Relaxed point defects in Ti3NbN4 (Pm-3m)

Each is one defect in a periodic cell, named by the atoms that it adds and removes. Nearby atoms may have rearranged, and its site needn't be the most stable one. Unless it was free, the lattice is the bulk crystal's, which may come from another functional.

Ga in place of one N atom (GaN35Nb9Ti27), relaxed in r2SCAN:
72
Lattice="0 -4.2852 -8.5703 -8.5703 0 4.2852 -4.2852 8.5703 0" pbc="T T T"
N -2.141 -0.009 -8.563
Nb -4.283 4.284 -8.567
Ti -4.272 -2.143 -6.43
N -2.21 -2.147 -6.434
N -4.292 -0.004 -6.429
Ti -2.142 0.011 -6.423
N -6.422 2.142 -6.429
Ti -4.295 2.138 -6.417
Ti -6.442 4.27 -6.43
N -4.303 4.263 -6.423
Ti -6.434 -2.15 -4.475
N -8.591 -2.143 -4.305
N -4.272 -2.138 -4.302
Ti -2.138 -2.14 -4.284
Nb -8.57 0.001 -4.285
N -6.427 0.022 -4.308
Nb -4.283 0.004 -4.288
N -2.142 -0.009 -4.279
Ti -10.705 2.141 -4.293
N -8.561 2.142 -4.273
N -4.283 2.145 -4.284
Ti -2.144 2.127 -4.267
Ti -6.421 2.162 -4.3
N -10.712 4.269 -4.293
Nb -8.568 4.287 -4.284
N -6.422 4.298 -4.29
Nb -4.278 4.286 -4.28
N -4.291 6.427 -4.266
Ti -6.435 0.192 -2.152
Ti -4.269 2.152 -2.152
Ti -8.377 6.44 -2.15
Ti -8.758 -2.151 -2.132
Ga -6.425 -2.141 -2.142
N -8.585 0.011 -2.144
N -4.261 0.025 -2.144
Ti -2.121 0.017 -2.137
N -10.717 2.074 -2.134
Ti -8.567 2.145 -2.141
N -2.142 2.147 -2.138
N -6.417 2.216 -2.148
Ti -10.701 4.097 -2.13
N -8.548 4.278 -2.139
Ti -6.419 4.278 -2.145
N -4.271 4.294 -2.14
N -6.353 6.437 -2.134
Ti -4.291 6.434 -2.137
Nb -8.568 0 0.001
N -6.422 0.021 0.011
Nb -4.279 0.006 0
N -2.138 0.002 0.001
N -8.572 2.146 -0.009
Ti -6.427 2.149 0.01
N -4.288 2.146 -0.01
Ti -2.147 2.135 -0.013
N -10.706 4.266 0.025
Nb -8.563 4.289 0.003
N -6.424 4.298 -0.005
Nb -4.283 4.286 0
N -8.544 6.433 0.022
Ti -6.416 6.44 0.014
N -4.275 6.428 0.012
Ti -10.7 6.439 0.191
N -8.556 0.007 2.146
Ti -6.423 0.001 2.144
Ti -8.583 2.148 2.126
N -6.431 2.152 2.073
N -8.567 4.286 2.144
Ti -6.434 4.301 2.137
N -8.578 8.567 2.142
Ti -10.7 4.274 2.151
N -10.702 6.422 2.215
Ti -8.551 6.425 2.161

Zr in place of one Ti atom (N36Nb9Ti26Zr), relaxed in r2SCAN:
72
Lattice="0 -4.2852 -8.5703 -8.5703 0 4.2852 -4.2852 8.5703 0" pbc="T T T"
Ti -4.281 -2.146 -6.426
N -2.201 -2.142 -6.427
Ti -6.423 0.01 -6.421
N -4.291 -0.004 -6.428
Ti -2.164 0.038 -6.425
N -6.425 2.136 -6.427
Ti -4.282 2.146 -6.423
N -4.283 4.223 -6.423
Ti -6.448 4.252 -6.428
N -8.567 -2.142 -4.351
Ti -6.398 -2.142 -4.314
N -4.282 -2.139 -4.284
Ti -2.167 -2.142 -4.253
N -10.708 0.002 -4.285
Nb -8.569 0.025 -4.308
N -6.426 0.003 -4.282
Nb -4.283 -0.004 -4.289
N -2.138 0.003 -4.283
Ti -10.711 2.144 -4.293
Ti -6.426 2.144 -4.284
N -4.282 2.131 -4.281
N -8.567 2.159 -4.286
N -10.709 4.287 -4.286
Nb -8.563 4.298 -4.279
N -6.422 4.285 -4.286
Nb -4.28 4.261 -4.26
N -4.282 6.429 -4.217
Zr -8.568 -2.139 -2.141
N -6.362 -2.14 -2.141
Ti -4.281 -2.14 -2.141
Ti -6.399 0.036 -2.141
N -4.272 0.004 -2.143
Ti -2.137 0.003 -2.139
N -8.567 0.068 -2.144
N -10.71 2.144 -2.141
Ti -8.566 2.142 -2.145
Ti -4.284 2.146 -2.14
N -2.142 2.146 -2.148
N -6.423 2.154 -2.14
Ti -10.687 4.253 -2.143
N -8.558 4.291 -2.14
Ti -6.424 4.279 -2.146
N -4.282 4.29 -2.13
N -6.419 6.428 -2.133
Ti -4.282 6.434 -2.14
Nb -8.564 0.024 0.019
N -6.422 0.001 0.001
Nb -4.283 0.004 0.001
N -2.141 0.001 0.001
Ti -10.706 2.148 0.01
Ti -6.424 2.14 0.007
N -4.292 2.143 0.001
Ti -2.164 2.144 -0.03
N -8.565 2.157 -0.007
N -10.712 4.288 0.003
Nb -8.575 4.294 -0.001
N -6.425 4.287 0.001
Nb -4.274 4.281 0.003
Ti -10.683 6.429 0.032
N -8.556 6.434 0.001
Ti -6.424 6.433 -0.005
N -4.282 6.416 0.009
Nb -4.284 8.547 -0.015
N -8.567 0.004 2.145
Ti -6.426 0.001 2.141
Ti -8.568 2.144 2.143
N -6.43 2.147 2.135
Ti -10.709 4.287 2.145
N -8.567 4.284 2.132
Ti -8.565 6.424 2.142
N -8.576 8.567 2.146
N -10.707 6.428 2.151

Zr in place of one Nb atom (N36Nb8Ti27Zr), relaxed in r2SCAN:
72
Lattice="0 -4.2852 -8.5703 -8.5703 0 4.2852 -4.2852 8.5703 0" pbc="T T T"
N -4.282 -4.283 -6.426
Ti -4.283 -2.14 -6.431
N -2.14 -2.139 -6.425
Ti -6.424 0.002 -6.427
N -4.281 -0.007 -6.422
Ti -2.135 0.004 -6.426
N -6.424 2.142 -6.425
Ti -4.283 2.121 -6.412
Ti -6.441 4.285 -6.403
N -4.281 4.286 -6.402
Zr -8.567 -4.283 -4.284
N -8.566 -2.116 -4.284
Ti -6.401 -2.126 -4.283
N -4.272 -2.136 -4.285
Ti -2.139 -2.145 -4.283
N -10.709 0.002 -4.284
Nb -8.572 0.005 -4.291
N -6.429 0.008 -4.284
Nb -4.285 0.005 -4.281
N -2.145 0.001 -4.293
Ti -10.686 2.128 -4.282
Ti -6.427 2.145 -4.286
N -4.281 2.149 -4.278
N -8.558 2.157 -4.283
N -10.685 4.287 -4.283
Nb -8.564 4.294 -4.289
N -6.412 4.286 -4.275
Nb -4.275 4.293 -4.281
N -8.566 0.011 -2.153
Ti -2.153 0.003 -2.165
Ti -4.284 6.405 -2.158
Ti -8.565 -2.116 -2.125
N -6.422 -2.139 -2.141
Ti -4.281 -2.14 -2.141
Ti -6.425 0 -2.138
N -4.287 0.002 -2.137
N -10.708 2.145 -2.139
Ti -8.569 2.141 -2.142
N -6.424 2.144 -2.141
Ti -4.28 2.147 -2.141
N -2.14 2.145 -2.144
Ti -10.695 4.286 -2.118
N -8.561 4.287 -2.146
Ti -6.424 4.289 -2.144
N -4.283 4.278 -2.129
N -6.427 6.428 -2.141
N -8.567 -2.141 0.001
Nb -8.574 -0.003 -0.002
N -6.436 0.003 -0.008
Nb -4.284 -0.005 0.007
N -2.164 0.002 0
Ti -10.709 2.144 0.001
N -8.567 2.14 -0.005
Ti -6.421 2.144 0.003
N -4.291 2.132 0
Ti -2.164 2.161 0
N -10.705 4.288 0.011
Nb -8.564 4.284 -0.002
N -6.419 4.281 0.001
Nb -4.276 4.284 0.008
Ti -10.709 6.434 -0.001
N -8.576 6.425 0.002
Ti -6.448 6.415 0
N -4.282 6.405 0.002
N -8.567 0.003 2.119
Ti -6.408 0.003 2.119
N -6.424 2.147 2.143
Ti -8.566 2.168 2.13
Ti -10.714 4.286 2.144
N -8.567 4.297 2.138
N -10.708 6.428 2.143
Ti -8.565 6.43 2.148

Zr in place of one N atom (N35Nb9Ti27Zr), relaxed in r2SCAN:
72
Lattice="0 -4.2852 -8.5703 -8.5703 0 4.2852 -4.2852 8.5703 0" pbc="T T T"
Ti -4.185 -2.17 -6.507
Ti -2.147 -0.069 -6.47
N -6.416 2.183 -6.462
N -4.107 4.276 -6.475
N -2.114 -2.185 -6.441
N -4.285 -0.036 -6.441
Ti -4.32 2.073 -6.422
Ti -6.345 4.273 -6.446
Ti -6.411 -1.68 -4.869
Nb -8.424 4.186 -4.405
N -8.389 -2.201 -4.287
N -4.449 -2.188 -4.291
Ti -2.219 -2.171 -4.283
N -2.128 -0.077 -4.29
Nb -8.582 -0.009 -4.26
Nb -4.278 0.007 -4.294
N -6.434 0.183 -4.29
Ti -10.704 2.104 -4.31
N -8.578 2.115 -4.296
N -4.279 2.146 -4.276
Ti -6.424 2.182 -4.298
N -6.351 4.307 -4.294
Nb -4.272 4.301 -4.273
N -4.301 6.425 -4.271
Ti -2.148 1.998 -4.149
Zr -10.712 5.15 -3.426
Ti -6.428 0.039 -2.153
N -4.283 0.009 -2.156
Ti -8.517 2.087 -2.164
Ti -4.285 2.137 -2.156
N -6.415 2.17 -2.178
N -8.735 4.293 -2.202
Ti -6.501 4.287 -2.16
N -6.451 6.416 -2.165
Ti -4.323 6.388 -2.155
Ti -8.603 -2.113 -2.091
Ti -4.267 -2.09 -2.083
N -8.567 -0.02 -2.133
Ti -2.142 -0.031 -2.15
N -10.709 1.893 -2.128
N -2.148 2.128 -2.099
N -4.303 4.27 -2.132
N -6.431 -1.94 -1.917
Ti -10.7 3.713 -1.674
Ti -6.455 2.132 -0.058
N -6.427 4.285 -0.08
Nb -4.423 8.444 -0.128
Nb -8.525 -0.015 0.003
N -6.423 0.022 -0.004
Nb -4.322 0 -0.004
N -2.216 0 0.001
N -8.582 2.112 -0.025
N -4.255 2.146 -0.041
Ti -2.058 2.108 -0.026
N -2.145 4.245 0.006
Nb -8.58 4.263 0
Nb -4.274 4.297 0.004
N -8.56 6.416 0.009
Ti -6.427 6.422 -0.041
N -4.277 6.394 -0.003
Ti -10.692 6.47 0.088
N -10.714 4.3 0.19
N -6.411 2.149 1.891
Ti -6.424 4.417 1.988
N -8.567 -0.006 2.106
Ti -6.439 -0.019 2.118
N -4.267 -0.011 2.104
Ti -8.615 2.175 2.077
N -8.556 4.309 2.143
Ti -8.56 6.417 2.129
Ti -10.682 4.31 2.188
N -10.724 6.434 2.18

Pt in place of one Ti atom (N36Nb9PtTi26), relaxed in r2SCAN:
72
Lattice="0 -4.2852 -8.5703 -8.5703 0 4.2852 -4.2852 8.5703 0" pbc="T T T"
Nb -4.293 4.281 -8.556
Ti -4.35 -2.161 -6.436
N -2.248 -2.172 -6.426
Ti -2.175 -0.071 -6.427
Ti -6.437 -0.012 -6.415
N -4.305 -0.043 -6.416
N -6.437 2.142 -6.419
Ti -4.324 2.08 -6.438
N -4.327 4.174 -6.433
Ti -6.41 4.322 -6.413
N -8.633 -2.19 -4.445
Ti -2.137 -2.153 -4.336
Ti -6.442 -2.149 -4.312
N -4.286 -2.138 -4.292
Nb -8.602 -0.034 -4.314
N -6.433 0.001 -4.281
Nb -4.278 0.007 -4.273
N -2.134 -0.006 -4.297
N -8.571 2.126 -4.283
Ti -6.443 2.129 -4.299
N -4.288 2.144 -4.291
Ti -10.704 2.15 -4.263
N -10.72 4.286 -4.282
Nb -8.578 4.284 -4.282
N -6.437 4.278 -4.278
Nb -4.297 4.288 -4.323
N -4.336 6.379 -4.113
Pt -8.051 -1.685 -2.153
Ti -2.145 0.015 -2.167
Ti -6.294 0.12 -2.151
N -2.142 2.142 -2.152
N -6.153 -2.272 -2.136
N -4.256 -0.001 -2.131
N -8.734 0.23 -2.144
N -10.736 2.158 -2.149
Ti -8.557 2.219 -2.143
N -6.415 2.155 -2.146
Ti -4.252 2.167 -2.148
Ti -10.801 4.314 -2.131
N -8.564 4.295 -2.142
Ti -6.392 4.263 -2.136
N -4.27 4.288 -2.148
Ti -8.462 6.398 -2.139
N -6.402 6.42 -2.13
Ti -4.326 6.415 -2.053
Nb -8.563 -0.041 0.024
N -6.43 0.002 -0.012
Nb -4.303 -0.001 0.009
N -2.154 -0.014 0.003
N -8.576 2.125 -0.038
Ti -6.437 2.148 0.013
N -4.286 2.141 -0.004
Ti -10.714 2.15 -0.04
N -10.72 4.283 0.001
Nb -8.567 4.284 0.004
N -6.427 4.286 0.005
Nb -4.281 4.282 0.006
N -2.154 4.272 0.009
Ti -10.736 6.413 0.023
N -8.571 6.432 0.016
Ti -6.425 6.424 0.03
N -4.28 6.417 0.047
Ti -2.141 2.12 0.054
N -8.58 -0.007 2.141
Ti -6.439 -0.011 2.128
Ti -8.585 2.141 2.071
N -6.468 2.13 2.149
N -8.576 4.283 2.144
N -10.714 6.424 2.146
N -8.575 8.563 2.145
Ti -10.716 4.281 2.151
Ti -8.551 6.437 2.157

Pt in place of one Nb atom (N36Nb8PtTi27), relaxed in r2SCAN:
72
Lattice="0 -4.2852 -8.5703 -8.5703 0 4.2852 -4.2852 8.5703 0" pbc="T T T"
Ti -4.303 2.183 -6.458
Ti -6.405 4.266 -6.497
Ti -4.286 -2.145 -6.418
N -2.143 -2.148 -6.427
N -4.291 0.006 -6.432
Ti -2.141 0.013 -6.442
N -6.437 2.135 -6.425
N -4.335 4.238 -6.317
Pt -8.067 -3.863 -4.307
N -4.276 -2.15 -4.279
Ti -2.155 -2.135 -4.293
N -0.008 -2.14 -4.305
N -8.735 -1.96 -4.288
Ti -6.329 -2.044 -4.285
N -6.418 0.001 -4.277
Nb -4.255 0.006 -4.304
N -2.143 0.007 -4.28
Nb -8.552 0.086 -4.3
Ti -6.399 2.113 -4.279
N -4.266 2.146 -4.284
Ti -10.841 2.159 -4.275
N -8.564 2.175 -4.287
N -10.474 4.136 -4.277
Nb -8.441 4.275 -4.282
N -6.369 4.276 -4.286
Nb -4.304 4.288 -4.194
Ti -8.576 -2.199 -2.158
N -8.573 -0.014 -2.196
N -4.283 -0.002 -2.15
Ti -10.754 4.265 -2.16
N -6.427 -2.142 -2.145
Ti -4.297 -2.145 -2.141
Ti -6.431 0.009 -2.107
Ti -2.129 -0.019 -2.061
N -10.724 2.14 -2.148
Ti -8.564 2.141 -2.135
N -6.424 2.145 -2.137
Ti -4.278 2.146 -2.137
N -2.152 2.133 -2.14
N -8.576 4.291 -2.133
Ti -6.424 4.281 -2.137
N -4.275 4.283 -2.078
N -6.439 6.417 -2.14
Ti -4.301 6.449 -2.123
Nb -8.602 0.004 -0.076
N -6.487 -0.008 0.023
Nb -4.345 -0.031 -0.005
N -2.193 -0.026 0.004
N -8.567 2.144 0.014
Ti -6.41 2.142 0.012
N -4.299 2.078 0.009
Ti -2.182 2.098 0.007
Ti -10.707 2.153 -0.008
Nb -4.305 4.209 0.013
N -10.727 4.283 -0.016
Nb -8.585 4.302 0.021
N -6.441 4.287 0.004
Ti -10.713 6.415 -0.009
N -8.564 6.422 0
N -4.329 6.354 0.004
Ti -6.367 6.459 0.003
N -8.641 -0.056 2.037
Ti -6.465 -0.012 2.132
N -4.293 0.002 2.144
Ti -8.604 2.085 2.145
N -6.426 2.145 2.145
Ti -10.701 4.29 2.144
N -8.57 4.271 2.146
Ti -6.443 4.281 2.137
N -10.722 6.426 2.147
Ti -8.577 6.433 2.144
N -10.719 4.299 4.28

Pt in place of one N atom (N35Nb9PtTi27), relaxed in r2SCAN:
72
Lattice="0 -4.2852 -8.5703 -8.5703 0 4.2852 -4.2852 8.5703 0" pbc="T T T"
N -2.141 -0.012 -8.561
Ti -4.255 -2.145 -6.436
N -2.225 -2.15 -6.436
N -4.297 -0.009 -6.426
Ti -2.151 0.03 -6.425
N -6.423 2.138 -6.432
Ti -4.307 2.123 -6.418
Ti -6.446 4.257 -6.439
N -4.305 4.259 -6.421
Ti -6.43 -2.148 -4.535
N -8.596 -2.149 -4.305
N -4.274 -2.138 -4.305
Ti -2.143 -2.143 -4.285
Nb -8.566 -0.017 -4.279
N -6.435 0.02 -4.311
Nb -4.302 -0.006 -4.281
N -2.142 -0.008 -4.278
Ti -10.711 2.134 -4.315
N -8.563 2.143 -4.277
N -4.285 2.143 -4.285
Ti -2.154 2.124 -4.257
Ti -6.417 2.161 -4.313
Nb -12.849 4.29 -4.268
N -10.718 4.265 -4.296
Nb -8.587 4.302 -4.268
N -6.428 4.294 -4.292
Nb -4.268 4.291 -4.29
N -4.296 6.423 -4.265
Ti -4.263 2.162 -2.153
Ti -8.82 -2.145 -2.137
Pt -6.428 -2.143 -2.143
N -8.59 0.011 -2.148
N -4.265 0.026 -2.149
Ti -2.124 0.028 -2.131
Ti -6.433 0.25 -2.145
N -10.721 2.06 -2.135
Ti -8.57 2.143 -2.143
N -2.147 2.147 -2.138
N -6.42 2.225 -2.15
Ti -10.707 4.035 -2.14
N -8.55 4.274 -2.138
Ti -6.419 4.255 -2.145
N -4.274 4.295 -2.144
Ti -8.321 6.43 -2.148
N -6.345 6.435 -2.135
Ti -4.315 6.43 -2.134
Nb -8.554 -0.017 -0.017
N -6.423 0.02 0.011
Nb -4.291 -0.004 -0.017
N -2.143 0 0
N -8.577 2.142 -0.008
N -4.295 2.141 -0.012
Ti -2.162 2.133 -0.022
Ti -6.43 2.151 0.03
N -10.706 4.265 0.026
Nb -8.575 4.302 -0.006
N -6.429 4.297 -0.009
Nb -4.285 4.285 0
N -8.544 6.435 0.02
Ti -6.409 6.438 0.022
N -4.276 6.429 0.012
Ti -10.71 6.433 0.25
N -8.562 0.007 2.142
Ti -6.428 0 2.143
Ti -8.598 2.154 2.124
N -6.435 2.15 2.06
N -8.57 4.285 2.143
Ti -6.438 4.307 2.123
N -8.579 8.563 2.143
Ti -10.703 4.263 2.162
N -10.706 6.42 2.225
Ti -8.543 6.417 2.161

W in place of one Ti atom (N36Nb9Ti26W), relaxed in r2SCAN:
72
Lattice="0 -4.2852 -8.5703 -8.5703 0 4.2852 -4.2852 8.5703 0" pbc="T T T"
Ti -4.298 2.137 -6.456
Ti -4.311 -2.163 -6.423
N -2.155 -2.144 -6.438
Ti -6.419 0.002 -6.419
N -4.268 -0.006 -6.422
Ti -2.11 -0.015 -6.422
N -6.424 2.146 -6.424
Ti -6.426 4.283 -6.43
N -4.28 4.328 -6.424
Ti -6.416 -2.142 -4.31
N -4.266 -2.126 -4.283
Ti -2.104 -2.143 -4.312
Nb -8.571 -0.002 -4.325
N -6.431 -0.002 -4.284
Nb -4.288 0.02 -4.278
N -2.136 0.002 -4.279
N -8.565 2.147 -4.293
Ti -6.424 2.136 -4.283
N -4.279 2.137 -4.297
Ti -10.699 2.154 -4.266
Nb -4.273 4.238 -4.258
N -10.718 4.291 -4.283
Nb -8.579 4.303 -4.286
N -6.424 4.282 -4.291
N -8.567 -2.155 -4.24
N -4.289 6.37 -4.165
N -6.398 -2.146 -2.159
N -8.571 0.112 -2.195
Ti -8.558 2.203 -2.156
Ti -6.427 4.298 -2.159
Ti -6.462 -0.023 -2.145
N -4.294 -0.013 -2.145
Ti -2.131 0.004 -2.125
N -10.715 2.149 -2.139
N -6.415 2.144 -2.142
Ti -4.278 2.135 -2.146
N -2.137 2.141 -2.141
Ti -10.706 4.291 -2.146
N -8.568 4.286 -2.132
N -4.285 4.285 -2.129
Ti -8.543 6.392 -2.136
N -6.432 6.432 -2.139
Ti -4.295 6.454 -2.064
W -8.556 -2.028 -2.019
Nb -8.564 -0.074 -0.075
N -6.42 -0.002 0.001
Nb -4.269 0.026 -0.016
N -2.135 -0.003 0.007
N -8.567 2.112 -0.011
Ti -6.433 2.141 0.009
Ti -2.149 2.132 -0.013
Ti -10.7 2.156 0
N -4.284 2.156 0.001
N -10.705 4.293 -0.006
Nb -8.564 4.288 0.022
N -6.424 4.287 0
Nb -4.279 4.287 0.009
Ti -10.756 6.43 -0.023
N -8.581 6.442 -0.002
Ti -6.426 6.432 0.018
N -4.277 6.412 0.017
Nb -4.286 8.535 -0.034
N -8.564 0.014 2.095
N -6.426 2.145 2.143
Ti -8.562 2.156 2.136
Ti -10.718 4.283 2.132
N -8.568 4.288 2.139
N -10.708 6.427 2.147
Ti -8.556 6.425 2.14
N -8.566 8.563 2.134
Ti -6.428 -0.001 2.153
N -10.709 4.287 4.282

W in place of one Nb atom (N36Nb8Ti27W), relaxed in r2SCAN:
72
Lattice="0 -4.2852 -8.5703 -8.5703 0 4.2852 -4.2852 8.5703 0" pbc="T T T"
Ti -4.286 -2.141 -6.425
N -2.141 -2.144 -6.429
N -4.286 0.006 -6.431
Ti -2.145 0 -6.426
N -6.427 2.143 -6.43
Ti -4.285 2.153 -6.437
Ti -6.423 4.284 -6.436
N -4.288 4.286 -6.445
N -8.571 -2.16 -4.282
Ti -6.439 -2.152 -4.286
N -4.291 -2.146 -4.284
Ti -2.144 -2.14 -4.285
N 0 -2.143 -4.285
Nb -8.566 0.011 -4.284
N -6.423 -0.005 -4.284
Nb -4.282 -0.003 -4.288
N -2.139 0.001 -4.279
Ti -10.721 2.148 -4.284
N -8.577 2.141 -4.286
Ti -6.432 2.142 -4.288
N -4.287 2.138 -4.29
Ti -2.143 2.143 -4.285
N -10.73 4.282 -4.286
Nb -8.56 4.284 -4.28
N -6.43 4.286 -4.292
Nb -4.287 4.28 -4.275
Ti -10.723 4.286 -2.153
Ti -8.569 -2.151 -2.148
N -6.428 -2.145 -2.144
Ti -4.285 -2.143 -2.143
N -8.571 -0.007 -2.141
Ti -6.428 -0.002 -2.139
N -4.28 0.002 -2.147
Ti -2.133 -0.001 -2.132
N -10.715 2.144 -2.143
Ti -8.573 2.139 -2.142
N -6.428 2.143 -2.143
Ti -4.283 2.146 -2.143
N -2.141 2.141 -2.142
N -8.575 4.284 -2.138
Ti -6.428 4.288 -2.146
N -4.285 4.292 -2.145
N -6.427 6.43 -2.141
Ti -4.286 6.436 -2.137
Nb -8.569 0.005 -0.011
N -6.426 -0.001 0.007
Nb -4.296 0.001 -0.005
N -2.125 0.003 0.001
W 0 0 0
N -8.569 2.147 0.005
Ti -6.424 2.143 0.002
N -4.279 2.145 0.001
Ti -2.134 2.137 -0.001
N -10.716 4.284 -0.006
Nb -8.573 4.288 0.003
N -6.432 4.29 -0.002
Nb -4.29 4.275 -0.001
N -2.143 4.285 0
Ti -10.711 6.425 0
N -8.565 6.431 -0.001
Ti -6.417 6.437 0.001
N -4.284 6.445 -0.003
N -4.285 0 2.143
N -6.429 2.142 2.145
Ti -10.711 4.285 2.141
N -8.569 4.279 2.146
Ti -6.428 4.285 2.143
N -10.714 6.429 2.144
Ti -8.57 6.426 2.14
N -8.567 -0.001 2.16
Ti -6.433 0.001 2.151
Ti -8.571 2.132 2.152

W in place of one N atom (N35Nb9Ti27W), relaxed in r2SCAN:
72
Lattice="0 -4.2852 -8.5703 -8.5703 0 4.2852 -4.2852 8.5703 0" pbc="T T T"
N -2.181 -0.012 -8.53
Ti -4.308 -2.162 -6.45
N -2.127 -2.151 -6.454
N -6.433 2.142 -6.465
Ti -6.448 4.279 -6.451
N -4.296 -0.013 -6.431
Ti -2.148 -0.016 -6.435
Ti -4.276 2.124 -6.432
N -4.288 4.294 -6.417
N -4.228 -2.158 -4.4
Ti -2.063 -2.145 -4.381
N -6.444 0.053 -4.401
Ti -6.421 2.208 -4.398
N -8.57 -2.141 -4.286
Ti -6.411 -2.121 -4.251
Nb -8.615 -0.018 -4.335
Nb -4.274 0.007 -4.274
N -2.147 -0.015 -4.3
Ti -10.698 2.146 -4.262
N -8.571 2.13 -4.291
N -4.296 2.122 -4.285
Ti -2.151 2.126 -4.274
Nb -4.304 4.239 -4.308
Nb -12.827 4.304 -4.252
N -10.718 4.299 -4.272
Nb -8.622 4.252 -4.338
N -6.444 4.3 -4.311
N -4.339 6.392 -4.221
Ti -6.709 0.35 -2.436
Ti -8.216 6.185 -2.423
Ti -2.128 0.015 -2.167
N -8.674 0.064 -2.159
N -6.416 2.27 -2.156
N -8.515 4.229 -2.181
Ti -8.518 -2.108 -2.132
N -4.346 -0.073 -2.149
Ti -4.264 2.114 -2.135
N -2.145 2.103 -2.131
N -10.738 2.156 -2.12
Ti -8.655 2.22 -2.12
Ti -6.346 4.233 -2.126
Ti -10.7 4.346 -2.108
N -4.256 4.269 -2.144
N -6.289 6.446 -2.126
Ti -4.321 6.461 -2.049
W -5.925 -1.622 -1.639
N -6.43 -0.054 -0.056
N -8.641 6.43 -0.056
Nb -8.573 -0.017 0.025
Nb -4.26 0.021 0
N -2.119 -0.006 -0.016
N -8.578 2.13 -0.007
Ti -6.442 2.139 -0.006
N -4.301 2.148 -0.01
Ti -2.16 2.12 0.01
Nb -8.538 4.291 -0.016
N -6.432 4.29 -0.005
Nb -4.323 4.27 -0.012
Ti -6.435 6.439 0.034
N -4.28 6.426 0.038
N -10.709 4.185 0.074
Ti -10.951 6.163 0.364
Ti -6.421 0.026 2.13
Ti -8.578 2.139 2.116
N -6.438 2.139 2.135
N -8.581 4.28 2.107
Ti -6.438 4.272 2.132
Ti -8.57 6.416 2.137
N -8.576 8.555 2.118
N -8.552 0.007 2.164
Ti -10.714 4.187 2.238
N -10.698 6.428 2.306

Pd in place of one Ti atom (N36Nb9PdTi26), relaxed in r2SCAN:
72
Lattice="0 -4.2852 -8.5703 -8.5703 0 4.2852 -4.2852 8.5703 0" pbc="T T T"
Ti -4.352 -2.135 -6.444
N -2.244 -2.146 -6.429
Ti -2.142 -0.05 -6.429
N -4.294 -0.04 -6.418
N -6.439 2.138 -6.414
Ti -4.314 2.066 -6.431
N -4.335 4.128 -6.429
Ti -6.425 4.334 -6.418
N -8.626 -2.139 -4.444
Ti -6.44 -2.138 -4.278
N -4.28 -2.142 -4.292
Ti -2.124 -2.146 -4.343
Nb -8.591 -0.019 -4.267
N -6.439 -0.007 -4.283
Nb -4.285 0.004 -4.269
N -2.147 0.006 -4.288
N -8.573 2.133 -4.276
Ti -6.431 2.13 -4.286
Ti -10.715 2.157 -4.255
N -4.288 2.154 -4.287
N -10.721 4.296 -4.273
Nb -8.577 4.279 -4.293
N -6.433 4.283 -4.281
Nb -4.293 4.308 -4.306
N -4.325 6.428 -4.125
Ti -6.439 -0.008 -2.155
N -2.152 2.145 -2.154
Pd -8.144 -2.124 -2.15
N -6.148 -2.131 -2.136
N -4.28 0.011 -2.135
Ti -2.129 0.02 -2.145
N -8.625 0.161 -2.138
N -6.423 2.138 -2.149
N -10.719 2.155 -2.145
Ti -8.549 2.211 -2.148
Ti -4.284 2.155 -2.148
Ti -10.734 4.321 -2.125
N -8.567 4.319 -2.147
Ti -6.408 4.29 -2.143
N -4.275 4.29 -2.145
Ti -8.437 6.422 -2.139
N -6.391 6.44 -2.132
Ti -4.322 6.431 -2.056
Nb -8.579 -0.009 0.001
N -6.435 -0.005 -0.009
Nb -4.292 -0.006 -0.003
N -2.151 -0.001 0.006
Nb -0.012 0.021 0.002
N -8.578 2.145 -0.046
Ti -6.43 2.137 -0.011
N -4.289 2.142 -0.007
Ti -2.147 2.137 0.049
Ti -10.72 2.163 -0.038
N -10.718 4.297 -0.002
Nb -8.571 4.285 0
N -6.427 4.285 0.005
Nb -4.281 4.29 0.006
N -2.153 4.286 -0.004
Ti -10.732 6.427 -0.009
N -8.567 6.428 0.019
Ti -6.415 6.431 0.037
N -4.279 6.433 0.049
N -8.569 -0.001 2.144
Ti -6.433 -0.004 2.144
N -4.291 0.003 2.136
Ti -8.58 2.133 2.064
N -6.466 2.13 2.147
Ti -10.713 4.287 2.125
N -8.578 4.285 2.148
N -10.711 6.43 2.147
Ti -6.443 4.26 2.155
Ti -8.558 6.435 2.171
